Relaxed structures: amorphous Ge34Se45Te21

A learned potential made each cell by melting and quenching, and DFT then relaxed it at 0 K.

A cell of the glass, with its volume free (Ge34Se45Te21), relaxed in r2SCAN+rVV10:
100
Lattice="14.5467 0 0 0 14.5467 0 0 0 14.5467" pbc="T T T"
Se 7.701 14.383 0.284
Te 8.285 4.147 0.599
Ge 13.455 2.178 0.743
Se 6.2 11.052 0.667
Ge 3.723 10.952 0.774
Te 12.12 11.283 0.778
Ge 4.183 6.756 1.035
Ge 11.863 6.516 1.237
Se 12.24 0.254 1.506
Ge 0.055 11.51 1.66
Te 5.398 2.437 1.888
Se 6.345 7.11 2.086
Ge 2.923 1.427 2.238
Ge 6.636 9.464 2.291
Se 9.11 9.747 2.325
Te 0.816 9.189 2.579
Se 2.69 5.943 2.697
Se 4.256 13.886 2.653
Se 14.129 2.912 2.969
Se 0.494 13.295 3.198
Se 12.404 8.143 3.35
Te 3.275 10.141 3.43
Se 10.231 2.687 3.499
Ge 13.344 5.552 3.493
Ge 12.262 1.482 3.552
Se 9.172 6.043 3.716
Ge 10.144 8.161 3.938
Ge 2.675 12.76 3.948
Ge 4.499 4.833 4.077
Te 9.585 13.283 4.206
Ge 11.086 4.718 4.484
Se 6.272 10.419 4.477
Ge 8.623 10.904 4.467
Te 2.951 2.591 4.812
Se 6.53 14.473 4.814
Se 13.011 11.082 4.883
Se 12.84 0.508 5.627
Se 7.211 3.886 5.624
Ge 11.747 12.928 5.637
Se 14.39 5.146 5.731
Ge 4.505 0.712 5.81
Ge 6.806 6.403 5.885
Se 9.673 9.378 5.935
Se 1.455 8.602 6.054
Se 4.22 6.235 6.181
Se 2.884 13.516 6.195
Se 10.978 4.478 6.883
Ge 14.509 7.084 7.038
Ge 7.312 0.121 7.068
Ge 8.854 3.421 7.202
Ge 13.163 10.625 7.216
Se 9.436 1.058 7.439
Se 7.31 12.236 7.539
Se 12.587 8.346 7.784
Se 4.237 10.276 7.809
Se 5.486 1.454 7.858
Ge 3.172 4.708 7.867
Se 11.547 12.296 7.905
Se 7.746 7.166 8.044
Ge 1.982 9.671 8.107
Se 0.55 11.579 8.184
Se 0.992 6.019 8.9
Se 8.24 3.638 9.499
Ge 6.972 5.661 9.645
Se 9.73 9.686 9.603
Ge 8.056 11.457 9.696
Se 4.74 13.499 9.815
Te 4.43 5.799 10.004
Ge 4.467 11.146 10.02
Te 1.691 8.359 10.329
Te 14.375 3.005 10.398
Te 11.643 6.126 10.835
Se 6.447 10.186 10.893
Te 9.115 13.446 10.976
Se 1.171 13.916 11.033
Te 3.665 2.622 11.104
Se 12.988 11.05 11.193
Se 2.578 10.731 11.322
Ge 3.445 0.033 11.495
Ge 10.839 10.148 11.65
Se 7.574 6.418 11.88
Te 6.348 2.306 11.992
Ge 14.468 1.065 12.126
Ge 13.469 4.765 12.088
Se 12.369 0.026 12.617
Ge 11.342 7.93 12.687
Te 9.367 11.75 13.108
Ge 6.57 4.751 13.23
Te 0.823 6.163 13.185
Ge 13.223 12.359 13.169
Se 3.952 14.029 13.79
Te 11.887 3.749 13.897
Se 4.317 4.983 13.946
Te 9.137 1.81 13.974
Te 3.479 8.611 13.979
Te 1.127 12.173 13.973
Te 13.604 8.083 14.146
Se 0.95 1.799 14.173
Ge 5.695 1.022 14.3
Se 9.908 7.458 14.5

A cell of the glass, with its volume free (Ge34Se45Te21), relaxed in r2SCAN+rVV10:
100
Lattice="14.6411 0 0 0 14.6411 0 0 0 14.6411" pbc="T T T"
Ge 13.245 6.173 0.161
Te 10.758 1.959 0.316
Te 6.548 0.756 0.457
Se 11.222 7.025 0.967
Te 2.849 0.214 1.581
Se 14.273 4.602 1.604
Te 8.101 3.934 1.732
Se 10.436 13.287 1.687
Ge 5.594 4.683 1.808
Se 13.282 10.346 1.957
Te 3.803 10.376 2.298
Ge 12.032 8.435 2.668
Ge 6.569 10.072 2.734
Ge 11.358 11.439 2.84
Te 5.442 12.502 2.796
Te 0.644 13.558 2.755
Se 3.782 3.536 2.87
Se 5.553 6.699 3.054
Se 1.969 7.112 3.347
Se 10.025 9.502 3.327
Ge 14.637 5.829 3.628
Se 7.536 0.531 3.967
Ge 3.68 5.611 4.068
Ge 8.707 4.372 4.224
Se 9.16 6.674 4.482
Se 12.988 7.281 4.531
Se 10.629 3.036 4.648
Te 0.396 3.664 4.991
Te 1.915 10.117 5.032
Se 11.432 0.012 5.082
Ge 11.421 12.258 5.141
Te 6.353 8.998 5.205
Te 0.854 14.303 5.339
Ge 9.151 14.3 5.496
Ge 6.535 1.776 5.749
Se 6.894 4.109 5.696
Se 9.084 11.959 5.676
Te 4.005 1.38 5.911
Se 3.852 5.493 6.435
Ge 2.282 12.272 6.359
Se 4.664 12.658 6.519
Te 13.199 11.1 6.56
Ge 9.43 6.835 6.849
Ge 10.952 3.337 6.985
Ge 1.707 4.625 7.038
Ge 5.275 10.41 7.046
Se 10.198 8.991 7.439
Se 12.916 2.196 7.611
Te 7.975 0.696 7.732
Ge 1.586 9.386 7.703
Se 11.22 5.547 7.762
Se 7.416 6.802 8.131
Te 0.452 6.469 8.272
Se 3.954 8.953 8.391
Ge 3.865 1.758 8.505
Se 9.199 2.782 8.5
Se 1.594 11.8 8.577
Se 6.972 10.967 8.659
Se 1.813 2.943 8.76
Ge 8.227 8.964 8.799
Ge 12.622 12.219 8.853
Se 10.659 13.635 8.97
Se 5.739 2.975 9.226
Ge 12.284 0.697 9.399
Se 14.199 13.946 9.433
Te 3.637 14.1 9.838
Ge 2.682 6.864 9.899
Se 12.541 10.475 10.449
Se 1.508 8.944 10.811
Te 6.174 14.283 11.049
Se 6.439 6.16 11.13
Se 8.619 9.044 11.143
Se 11.748 2.083 11.233
Ge 10.228 11.049 11.239
Te 12.252 7.073 11.437
Ge 5.68 2.359 11.705
Ge 0.148 7.432 11.936
Se 8.111 2.89 11.99
Ge 8.769 6.609 12.043
Te 1.594 5.246 12.07
Te 1.813 0.891 12.229
Se 9.146 13.786 12.53
Se 12.595 4.979 12.858
Se 3.915 8.204 13.137
Ge 12.523 1.027 13.246
Se 12.826 13.323 13.196
Ge 5.871 6.718 13.31
Se 2.277 11.577 13.364
Ge 5.485 13.607 13.505
Ge 8.659 1.239 13.579
Se 10.567 10.397 13.63
Se 6.267 11.355 13.59
Ge 3.014 13.789 13.824
Ge 10.694 12.673 14.038
Te 0.092 2.016 14.138
Se 4.886 4.675 14.166
Se 7.82 7.476 14.269
Se 0.151 7.999 14.335
Ge 4.187 10.413 14.297
Ge 2.45 6.392 14.473

A cell of the glass, with its volume free (Ge34Se45Te21), relaxed in r2SCAN+rVV10:
100
Lattice="14.4709 0 0 0 14.4709 0 0 0 14.4709" pbc="T T T"
Se 13.175 2.733 0.208
Te 3.823 8.292 0.175
Se 2.287 1.089 0.287
Te 8.992 11.927 0.274
Ge 11.703 11.004 0.634
Se 9.547 1.342 1.031
Te 13.308 5.889 0.977
Se 9.451 5.012 1.349
Ge 0.829 2.629 1.41
Se 2.278 4.542 1.398
Te 12.836 13.858 1.488
Se 7.617 8.317 1.611
Ge 11.761 1.721 1.939
Se 5.035 11.284 2.001
Se 1.352 12.292 2.148
Te 14.467 7.847 2.518
Ge 2.219 14.467 2.482
Ge 11.385 5.278 2.64
Se 5.988 5.258 3.036
Ge 2.897 10.415 2.984
Te 8.113 1.561 3.079
Ge 8.111 4.168 3.132
Se 11.401 10.401 3.062
Ge 1.769 6.045 3.186
Se 0.729 1.579 3.527
Ge 12.215 12.518 3.623
Se 4.218 0.339 3.684
Se 11.831 3.199 3.837
Se 3.675 7.359 3.803
Ge 4.919 12.533 3.964
Se 10.956 7.099 4.051
Se 7.137 12.574 4.849
Se 10.821 13.901 5.012
Ge 13.076 6.623 5.148
Se 14.106 12.297 5.146
Ge 6.638 6.009 5.199
Se 6.612 8.396 5.195
Se 1.574 4.815 5.252
Se 3.442 11.29 5.283
Se 8.639 4.781 5.402
Ge 3.251 6.343 5.925
Se 13.322 8.872 6.23
Se 6.585 1.749 6.375
Se 9.769 10.088 6.415
Ge 12.695 13.65 6.429
Se 13.938 1.293 6.703
Ge 6.82 13.867 6.776
Se 5.144 5.285 6.924
Ge 1.857 14.368 6.944
Se 10.576 2.259 7.21
Ge 7.865 8.938 7.152
Se 2.735 8.17 7.361
Te 11.858 5.542 7.512
Ge 0.419 8.163 7.909
Te 2.56 2.362 7.953
Ge 11.593 9.826 8.04
Ge 4.967 1.521 8.122
Se 8.727 13.517 8.125
Se 4.867 13.596 8.148
Se 8.325 7.013 8.435
Se 6.3 10.331 8.382
Ge 12.34 1.299 8.528
Se 12.082 13.421 8.736
Ge 10.648 7.513 8.838
Se 9.201 3.086 8.898
Te 14.231 5.812 8.871
Ge 2.482 10.933 9.04
Se 1.173 13.162 9.057
Se 0.237 9.939 9.426
Ge 7.814 11.778 9.471
Te 3.048 5.247 10.125
Te 6.035 2.907 10.156
Ge 1.365 0.61 10.641
Te 12.95 2.686 10.617
Ge 10.655 3.975 10.606
Te 4.872 7.269 10.624
Se 9.612 10.666 10.642
Te 10.838 6.513 11.315
Se 3.613 14.431 11.347
Se 6.858 12.819 11.414
Se 3.325 10.888 11.511
Ge 7.966 1.32 11.654
Ge 7.808 5.477 11.846
Te 10.776 14.389 11.906
Te 12.745 11.9 11.985
Ge 4.507 1.993 12.109
Ge 3.199 8.581 12.131
Ge 9.108 12.467 12.184
Te 0.76 7.63 12.261
Se 9.284 3.44 12.507
Te 2.69 3.892 12.468
Se 7.388 8.692 12.472
Te 0.222 13.69 12.891
Te 14.43 9.956 13.568
Ge 2.118 11.79 13.764
Te 6.294 1.462 13.861
Se 6.545 5.2 13.943
Se 11.048 8.754 14.077
Ge 6.282 7.537 14.27
Ge 8.805 9.323 14.311

A cell of the glass, with its volume free (Ge34Se45Te21), relaxed in r2SCAN+rVV10:
100
Lattice="14.494 0 0 0 14.494 0 0 0 14.494" pbc="T T T"
Te 9.955 10.692 0.057
Ge 11.413 6.038 0.178
Se 11.715 3.682 0.312
Te 7.658 4.583 0.334
Se 0.827 9.381 0.442
Se 9.05 0.246 0.528
Se 0.927 1.652 0.626
Se 4.44 7.771 0.608
Te 3.771 11.872 1.006
Se 0.58 5.549 1.243
Te 12.485 0.533 1.94
Se 7.089 12.337 2.065
Se 11.982 7.264 2.176
Ge 9.007 13.611 2.647
Ge 8.106 5.565 2.72
Se 8.527 7.911 2.817
Te 12.299 10.805 2.936
Ge 1.004 1.375 3.135
Ge 11.333 13.187 3.345
Te 6.324 2.101 3.49
Te 0.262 11.87 3.508
Se 9.96 4.247 3.552
Se 5.2 9.705 3.717
Se 2.6 3.201 3.811
Se 3.391 13.844 3.905
Te 13.072 2.388 3.968
Se 6.021 5.606 3.961
Ge 11.529 5.966 4.139
Ge 6.944 11.265 4.147
Ge 6.623 7.887 4.265
Te 1.586 9.057 4.281
Ge 7.893 0.348 4.592
Ge 4.03 1.563 4.609
Te 13.904 5.222 4.955
Te 2.938 6.661 5.048
Se 9.045 10.699 5.041
Se 6.511 13.117 5.704
Se 10.626 7.471 5.797
Ge 13.872 12.438 5.91
Te 11.602 13.715 5.879
Ge 2.945 13.615 6.229
Se 3.8 11.423 6.425
Se 6.831 8.218 6.57
Te 8.152 1.873 6.723
Ge 0.661 9.063 6.709
Ge 7.89 6.046 6.796
Ge 8.685 12.305 6.941
Se 0.734 14.135 6.88
Se 4.036 1.127 6.971
Se 13.222 10.419 6.992
Se 10.947 3.992 7.123
Ge 0.021 6.676 7.201
Ge 3.478 6.598 7.581
Te 5.425 4.761 7.683
Ge 11.066 6.243 7.817
Ge 2.502 10.146 8.003
Se 9.566 0.922 8.647
Se 1.612 5.489 8.55
Ge 9.838 9.565 8.682
Se 3.984 8.514 8.919
Te 7.247 10.698 8.882
Se 13.37 1.887 8.98
Se 12.942 6.921 9.009
Ge 11.15 2.721 9.112
Te 8.982 6.928 9.233
Se 2.218 12.012 9.455
Se 12.618 12.801 9.659
Se 5.586 13.988 9.894
Ge 5.409 4.27 10.287
Se 3.661 2.69 10.529
Ge 13.365 0.291 10.741
Ge 7.263 12.541 10.758
Se 14.224 9.461 10.948
Se 7.23 2.93 10.994
Se 10.834 4.09 11.04
Se 10.475 9.673 11.048
Ge 12.398 11.023 11.26
Ge 5.477 1.352 11.424
Ge 1.501 10.943 11.414
Te 1.357 0.218 11.504
Te 5.58 6.543 11.523
Se 9.227 13.644 11.522
Se 0.128 3.907 12.087
Se 3.525 9.884 12.074
Se 1.789 6.822 12.203
Se 12.032 0.807 12.629
Ge 12.432 3.163 12.599
Se 6.62 11.566 12.884
Se 0.856 12.692 12.949
Ge 4.29 12.865 13.031
Se 12.667 7.32 13.121
Ge 3.765 6.258 13.373
Te 9.051 6.635 13.727
Ge 8.656 12.776 13.676
Te 12.359 11.745 13.778
Te 5.296 0.734 13.892
Se 3.648 4.029 14.106
Ge 0.371 7.2 14.063
Ge 1.252 3.785 14.26
Ge 3.135 9.644 14.416

A cell of the glass, with its volume free (Ge34Se45Te21), relaxed in r2SCAN+rVV10:
100
Lattice="14.5635 0 0 0 14.5635 0 0 0 14.5635" pbc="T T T"
Se 10.605 7.718 0.15
Ge 9.236 9.658 0.344
Se 11.38 4.229 0.414
Ge 9.505 2.759 0.512
Se 12.056 12.142 0.543
Se 6.962 8.617 0.618
Ge 8.449 6.391 0.688
Ge 3.037 0.755 0.823
Te 8.757 13.686 0.879
Te 13.965 8.709 0.996
Se 2.679 3.207 1.089
Se 3.341 8.644 1.342
Se 5.879 1.278 1.431
Se 1.395 12.232 1.391
Se 5.432 5.489 1.624
Ge 13.877 11.181 1.773
Ge 4.715 3.292 2.21
Ge 1.326 8.4 2.679
Ge 7.171 9.756 2.722
Se 5.569 11.541 2.73
Se 14.266 2.893 2.798
Te 9.609 10.563 2.831
Se 1.535 6.038 2.985
Te 9.036 2.786 3.104
Ge 9.335 0.174 3.235
Se 11.979 6.042 3.297
Se 8.798 6.37 3.25
Ge 4.074 9.765 3.267
Se 2.588 0.246 3.372
Ge 6.516 6.128 3.638
Se 11.69 14.354 3.589
Ge 14.095 5.117 3.819
Te 13.1 10.807 4.234
Ge 4.963 14.121 4.323
Ge 1.222 1.9 4.412
Se 6.006 8.426 4.401
Ge 4.643 3.195 4.707
Te 1.949 10.195 4.653
Ge 12.434 2.039 4.784
Se 8.138 13.886 5.146
Se 2.442 3.573 5.55
Se 5.819 5.066 5.62
Ge 11.499 5.674 5.635
Ge 12.024 12.936 5.683
Se 5.638 1.425 5.843
Te 9.435 11.763 5.777
Se 14.32 0.858 5.914
Se 10.979 7.98 6.107
Se 13.751 4.944 6.186
Te 3.64 12.564 6.213
Te 9.604 4.087 6.521
Ge 11.426 2.224 7.217
Te 5.473 10.791 7.257
Se 7.705 7.878 8.17
Te 10.171 0.109 8.321
Ge 10.079 7.907 8.289
Se 13.562 12 8.678
Se 3.238 6.991 8.771
Se 3.313 3.172 9.024
Se 13.936 8.206 8.971
Ge 12.485 2.838 9.421
Se 10.367 9.995 9.407
Se 14.275 4.479 9.534
Se 10.708 5.967 9.47
Te 6.506 11.993 9.463
Ge 12.269 13.841 9.613
Ge 12.718 10.076 9.832
Te 2.302 10.709 9.934
Se 13.891 0.953 9.95
Te 7.156 1.486 10.013
Se 6.308 4.952 9.963
Te 3.037 14.288 9.987
Ge 3.966 5.177 10.103
Ge 12.959 6.352 10.122
Ge 4.586 1.708 10.411
Ge 6.993 7.182 10.387
Ge 3.343 8.467 10.639
Ge 4.276 12.167 10.874
Se 10.902 3.058 11.261
Se 5.524 8.658 11.536
Se 11.1 13.062 11.532
Se 13.319 9.867 12.138
Te 7.181 14.323 12.136
Se 8.436 6.797 12.181
Ge 10.367 8.392 12.157
Se 1.92 7.616 12.309
Te 0.55 13.282 12.416
Se 12.951 6.339 12.504
Te 3.253 5.436 12.62
Se 4.241 2.424 12.699
Ge 12.383 4.005 12.816
Se 9.195 10.632 12.814
Ge 12.82 12.073 12.852
Te 0.271 3.059 13.052
Se 7.855 3.584 13.532
Te 4.412 11.948 13.465
Ge 6.344 1.761 13.65
Ge 1.832 11.055 13.771
Te 0.1 0.673 14.419
Se 10.445 0.701 14.417

A cell of the glass, with its volume free (Ge34Se45Te21), relaxed in r2SCAN+rVV10:
100
Lattice="14.4805 0 0 0 14.4805 0 0 0 14.4805" pbc="T T T"
Se 6.787 0.682 0.001
Ge 4.379 10.09 0.272
Se 2.051 1.045 0.356
Ge 11.229 14.449 0.464
Ge 3.55 6.617 0.59
Se 9.052 4.218 0.796
Se 5.672 5.761 0.895
Ge 0.485 13.904 1.171
Te 1.566 4.974 1.345
Te 9.225 12.889 1.314
Ge 9.443 6.515 1.354
Se 5.2 12.014 1.445
Te 12.174 5.971 1.468
Se 1.458 11.828 1.778
Se 3.295 8.651 1.876
Ge 2.36 2.524 2.204
Ge 10.867 10.319 2.289
Te 11.761 1.656 2.393
Se 12.536 8.415 2.702
Se 4.619 2.345 2.771
Ge 13.939 0.456 3.148
Ge 5.833 6.772 3.226
Te 8.605 9.173 3.281
Ge 8.711 13.941 3.697
Se 0.869 2.171 4.029
Se 8.252 1.765 4.051
Ge 1.286 12.069 4.113
Se 7.109 4.722 4.154
Se 3.654 5.89 4.271
Se 11.347 4.113 4.532
Ge 4.934 3.962 4.56
Se 6.797 12.828 4.581
Se 1.448 9.793 4.755
Se 13.749 13.189 4.769
Te 14.35 6.141 4.924
Se 10.362 12.555 4.936
Se 3.113 13.342 4.927
Ge 12.288 7.643 5.025
Ge 8.354 11.079 5.019
Se 9.983 6.519 5.415
Ge 9.923 2.592 5.594
Se 11.583 1.08 6.418
Ge 13.812 3.976 6.448
Se 6.354 7.187 6.513
Se 4.874 2.622 6.564
Se 12.206 9.319 6.635
Ge 8.567 8.113 6.838
Ge 2.554 10.151 6.829
Se 4.843 10.845 6.793
Ge 2.265 13.563 7.128
Se 1.63 4.86 7.157
Ge 10.399 13.641 7.154
Se 8.349 10.442 7.302
Se 0.781 0.874 7.512
Ge 10.371 5.555 7.689
Te 8.797 3.52 7.764
Se 2.826 8.093 7.926
Ge 5.126 8.741 7.889
Se 1.169 11.661 8.009
Se 8.185 13.853 7.963
Ge 3.29 3.526 8.104
Ge 13.583 7.916 8.288
Se 12.615 5.425 8.354
Se 4.093 14.128 8.518
Te 12.089 12.392 8.67
Se 9.418 7.326 9.018
Ge 2.538 1.365 9.105
Ge 6.922 6.233 9.348
Se 4.104 5.316 9.549
Se 6.102 8.517 10.004
Se 12.406 1.808 10.158
Te 6.39 2.026 10.323
Te 8.974 14.188 10.425
Te 12.235 8.737 10.56
Te 10.273 11.733 10.654
Se 0.877 4.487 10.88
Te 0.251 9.821 11.124
Ge 5.292 4.179 11.255
Te 1.611 0.574 11.39
Ge 14.325 2.426 11.408
Se 10.068 4.455 11.569
Se 6.88 5.774 12.014
Ge 11.39 2.608 12.144
Se 4.426 13.668 12.272
Te 7.143 11.156 12.371
Ge 5.405 1.294 12.642
Te 2.713 7.157 12.629
Ge 8.179 3.697 12.994
Te 2.661 10.995 13.006
Se 4.102 3.253 13.088
Ge 0.629 5.43 13.097
Se 9.923 1.03 13.206
Te 12.645 6.778 13.278
Te 9.8 7.818 13.386
Se 13.337 2.782 13.556
Ge 0.883 9.058 13.619
Te 6.577 8.936 13.914
Ge 6.014 12.958 13.92
Te 13.229 13.147 13.865
Se 10.645 10.049 14.31
